Relaxed structures from a DFT study of these cases:
- a bilayer of α-In2Se3 (fourfold side down) on α-In2Se3 (fourfold side up) in AcBbA BcCaB stacking; at +1% biaxial strain, sites lettered from the bottom, anions in capitals
- a bilayer of α-In2Se3 (fourfold side down) on α-In2Se3 (fourfold side up) midway between AcBbA BcCaB and AcBbA CaAbC stacking; at +1% biaxial strain, sites lettered from the bottom, anions in capitals
- a bilayer of α-In2Se3 (fourfold side down) on α-In2Se3 (fourfold side up) in AcBbA AbBcA stacking; at +1% biaxial strain, sites lettered from the bottom, anions in capitals
- a bilayer of α-In2Se3 (fourfold side down) on α-In2Se3 (fourfold side up) sliding from AcBbA BcCaB to AcBbA CaAbC stacking; at +1% biaxial strain, sites lettered from the bottom, anions in capitals
- a bilayer of α-In2Se3 (fourfold side down) on α-In2Se3 (fourfold side up) with its upper layer shifted 1/6 of the cell's long diagonal from AcBbA AbBcA stacking; at +1% biaxial strain, sites lettered from the bottom, anions in capitals
- a bilayer of α-In2Se3 (fourfold side down) on α-In2Se3 (fourfold side up) with its upper layer shifted 5/12 of the cell's long diagonal from AcBbA AbBcA stacking; at +1% biaxial strain, sites lettered from the bottom, anions in capitals

They can include metastable forms, forms that only their symmetry keeps from distorting, and reference structures, such as a clean host or a free molecule. Many lattices were held, and may come from another functional.

A free-standing sheet (4 In and 6 Se atoms), relaxed in r2SCAN+rVV10:
10
Lattice="3.523 -2.034 0 3.523 2.034 0 0 0 31" pbc="T T F"
Se 0 0 6.83
In 4.697 0 8.126
Se 2.349 0 9.8
In 2.349 0 12.311
Se 0 0 13.534
Se 0 0 17.466
In 2.349 0 18.689
Se 2.349 0 21.2
In 4.697 0 22.874
Se 0 0 24.17

A free-standing sheet (4 In and 6 Se atoms), relaxed in r2SCAN+rVV10 with the layers' lateral shift held:
10
Lattice="3.523 -2.034 0 3.523 2.034 0 0 0 31" pbc="T T F"
Se 0.184 0 7.106
In 4.894 0 8.401
Se 2.453 0 10.086
In 2.104 0 12.575
Se 6.806 0 13.797
Se 1.317 0 17.197
In 3.662 0 18.418
Se 3.469 0 20.923
In 5.756 0 22.601
Se 1.062 0 23.897

A free-standing sheet (4 In and 6 Se atoms), relaxed in r2SCAN+rVV10:
10
Lattice="3.523 -2.034 0 3.523 2.034 0 0 0 31" pbc="T T F"
Se 0 0 7.246
In 4.697 0 8.542
Se 2.349 0 10.216
In 2.349 0 12.727
Se 0 0 13.947
Se 2.349 0 17.054
In 4.697 0 18.273
Se 4.697 0 20.784
In 0 0 22.458
Se 2.349 0 23.754

A free-standing sheet (4 In and 6 Se atoms), relaxed in r2SCAN+rVV10 with the layers' lateral shift held:
10
Lattice="3.523 -2.034 0 3.523 2.034 0 0 0 31" pbc="T T F"
Se 6.989 0 7.213
In 4.637 0 8.509
Se 2.318 0 10.185
In 2.424 0 12.694
Se 0.073 0 13.914
Se 2.876 0 17.086
In 5.227 0 18.306
Se 5.308 0 20.816
In 0.635 0 22.491
Se 2.981 0 23.787

A free-standing sheet (4 In and 6 Se atoms), relaxed in r2SCAN+rVV10 with the layers' lateral shift held:
10
Lattice="3.523 -2.034 0 3.523 2.034 0 0 0 31" pbc="T T F"
Se 7.04 0 7.166
In 4.691 0 8.462
Se 2.342 0 10.137
In 2.36 0 12.648
Se 0.007 0 13.869
Se 3.53 0 17.131
In 5.883 0 18.352
Se 5.865 0 20.863
In 1.168 0 22.538
Se 3.517 0 23.834

A free-standing sheet (4 In and 6 Se atoms), relaxed in rev-vdW-DF2:
10
Lattice="3.5483 -2.0486 0 3.5483 2.0486 0 0 0 31" pbc="T T F"
Se 0 0 6.815
In 4.731 0 8.135
Se 2.366 0 9.805
In 2.366 0 12.346
Se 0 0 13.593
Se 0 0 17.407
In 2.366 0 18.654
Se 2.366 0 21.195
In 4.731 0 22.865
Se 0 0 24.185

A free-standing sheet (4 In and 6 Se atoms), relaxed in rev-vdW-DF2 with the layers' lateral shift held:
10
Lattice="3.5483 -2.0486 0 3.5483 2.0486 0 0 0 31" pbc="T T F"
Se 0.222 0 7.092
In 4.97 0 8.41
Se 2.496 0 10.097
In 2.067 0 12.604
Se 6.804 0 13.853
Se 1.338 0 17.137
In 3.698 0 18.384
Se 3.489 0 20.917
In 5.789 0 22.593
Se 1.062 0 23.912

A free-standing sheet (4 In and 6 Se atoms), relaxed in rev-vdW-DF2:
10
Lattice="3.5483 -2.0486 0 3.5483 2.0486 0 0 0 31" pbc="T T F"
Se 0 0 7.223
In 4.731 0 8.542
Se 2.366 0 10.212
In 2.366 0 12.753
Se 0 0 13.999
Se 2.366 0 17.002
In 4.731 0 18.246
Se 4.731 0 20.787
In 0 0 22.457
Se 2.366 0 23.777

A free-standing sheet (4 In and 6 Se atoms), relaxed in rev-vdW-DF2 with the layers' lateral shift held:
10
Lattice="3.5483 -2.0486 0 3.5483 2.0486 0 0 0 31" pbc="T T F"
Se 7.038 0 7.182
In 4.669 0 8.501
Se 2.333 0 10.173
In 2.443 0 12.713
Se 0.075 0 13.96
Se 2.894 0 17.041
In 5.263 0 18.286
Se 5.347 0 20.827
In 0.641 0 22.499
Se 3.004 0 23.818

A free-standing sheet (4 In and 6 Se atoms), relaxed in rev-vdW-DF2 with the layers' lateral shift held:
10
Lattice="3.5483 -2.0486 0 3.5483 2.0486 0 0 0 31" pbc="T T F"
Se 7.09 0 7.146
In 4.724 0 8.466
Se 2.359 0 10.136
In 2.378 0 12.677
Se 0.008 0 13.922
Se 3.556 0 17.078
In 5.927 0 18.323
Se 5.907 0 20.864
In 1.176 0 22.534
Se 3.542 0 23.854

A free-standing sheet (4 In and 6 Se atoms), relaxed in optB86b-vdW:
10
Lattice="3.5401 -2.0439 0 3.5401 2.0439 0 0 0 31" pbc="T T F"
Se 0 0 6.816
In 4.72 0 8.138
Se 2.36 0 9.807
In 2.36 0 12.346
Se 0 0 13.597
Se 0 0 17.403
In 2.36 0 18.654
Se 2.36 0 21.193
In 4.72 0 22.862
Se 0 0 24.184

A free-standing sheet (4 In and 6 Se atoms), relaxed in optB86b-vdW with the layers' lateral shift held:
10
Lattice="3.5401 -2.0439 0 3.5401 2.0439 0 0 0 31" pbc="T T F"
Se 0.972 0 7.479
In 5.749 0 8.788
Se 2.904 0 10.666
In 1.071 0 12.608
Se 5.823 0 13.898
Se 1.156 0 16.86
In 3.516 0 18.106
Se 3.551 0 20.645
In 5.919 0 22.314
Se 1.198 0 23.636

A free-standing sheet (4 In and 6 Se atoms), relaxed in optB86b-vdW:
10
Lattice="3.5401 -2.0439 0 3.5401 2.0439 0 0 0 31" pbc="T T F"
Se 0 0 7.22
In 4.72 0 8.542
Se 2.36 0 10.212
In 2.36 0 12.75
Se 0 0 13.999
Se 2.36 0 17.002
In 4.72 0 18.249
Se 4.72 0 20.788
In 0 0 22.458
Se 2.36 0 23.779

A free-standing sheet (4 In and 6 Se atoms), relaxed in optB86b-vdW with the layers' lateral shift held:
10
Lattice="3.5401 -2.0439 0 3.5401 2.0439 0 0 0 31" pbc="T T F"
Se 7.017 0 7.185
In 4.653 0 8.507
Se 2.324 0 10.179
In 2.445 0 12.715
Se 0.081 0 13.965
Se 2.882 0 17.036
In 5.245 0 18.284
Se 5.338 0 20.822
In 0.644 0 22.493
Se 3.001 0 23.814

A free-standing sheet (4 In and 6 Se atoms), relaxed in optB86b-vdW with the layers' lateral shift held:
10
Lattice="3.5401 -2.0439 0 3.5401 2.0439 0 0 0 31" pbc="T T F"
Se 7.073 0 7.145
In 4.712 0 8.467
Se 2.353 0 10.137
In 2.374 0 12.675
Se 0.009 0 13.924
Se 3.549 0 17.076
In 5.914 0 18.325
Se 5.893 0 20.863
In 1.172 0 22.533
Se 3.533 0 23.855

A free-standing sheet (4 In and 6 Se atoms), relaxed in LDA:
10
Lattice="3.4826 -2.0107 0 3.4826 2.0107 0 0 0 31" pbc="T T F"
Se 0 0 6.964
In 4.644 0 8.261
Se 2.322 0 9.893
In 2.322 0 12.394
Se 0 0 13.621
Se 0 0 17.379
In 2.322 0 18.606
Se 2.322 0 21.107
In 4.644 0 22.739
Se 0 0 24.036

A free-standing sheet (4 In and 6 Se atoms), relaxed in LDA with the layers' lateral shift held:
10
Lattice="3.4826 -2.0107 0 3.4826 2.0107 0 0 0 31" pbc="T T F"
Se 0.144 0 7.234
In 4.796 0 8.53
Se 2.408 0 10.168
In 2.13 0 12.655
Se 6.774 0 13.881
Se 1.287 0 17.114
In 3.604 0 18.341
Se 3.433 0 20.836
In 5.704 0 22.471
Se 1.064 0 23.768

A free-standing sheet (4 In and 6 Se atoms), relaxed in LDA:
10
Lattice="3.4826 -2.0107 0 3.4826 2.0107 0 0 0 31" pbc="T T F"
Se 0 0 7.412
In 4.644 0 8.708
Se 2.322 0 10.34
In 2.322 0 12.841
Se 0 0 14.068
Se 2.322 0 16.933
In 4.644 0 18.159
Se 4.644 0 20.66
In 0 0 22.292
Se 2.322 0 23.588

A free-standing sheet (4 In and 6 Se atoms), relaxed in LDA with the layers' lateral shift held:
10
Lattice="3.4826 -2.0107 0 3.4826 2.0107 0 0 0 31" pbc="T T F"
Se 6.909 0 7.379
In 4.585 0 8.675
Se 2.288 0 10.308
In 2.398 0 12.807
Se 0.073 0 14.034
Se 2.849 0 16.966
In 5.176 0 18.192
Se 5.244 0 20.692
In 0.621 0 22.325
Se 2.942 0 23.621

A free-standing sheet (4 In and 6 Se atoms), relaxed in LDA with the layers' lateral shift held:
10
Lattice="3.4826 -2.0107 0 3.4826 2.0107 0 0 0 31" pbc="T T F"
Se 6.952 0 7.331
In 4.63 0 8.628
Se 2.311 0 10.26
In 2.343 0 12.76
Se 0.016 0 13.987
Se 3.499 0 17.013
In 5.826 0 18.24
Se 5.793 0 20.74
In 1.147 0 22.372
Se 3.47 0 23.669

A free-standing sheet (4 In and 6 Se atoms), relaxed in r2SCAN+rVV10 with the layers' lateral shift held:
10
Lattice="3.523 -2.034 0 3.523 2.034 0 0 0 31" pbc="T T F"
Se 3.509 1.939 7.148
In 4.682 -0.101 8.444
Se 2.337 -0.05 10.121
In 2.371 0.124 12.626
Se 3.542 -1.912 13.847
Se 3.542 0.386 17.153
In 5.894 0.384 18.374
Se 5.86 0.558 20.879
In 1.159 0.61 22.556
Se 3.509 0.604 23.852
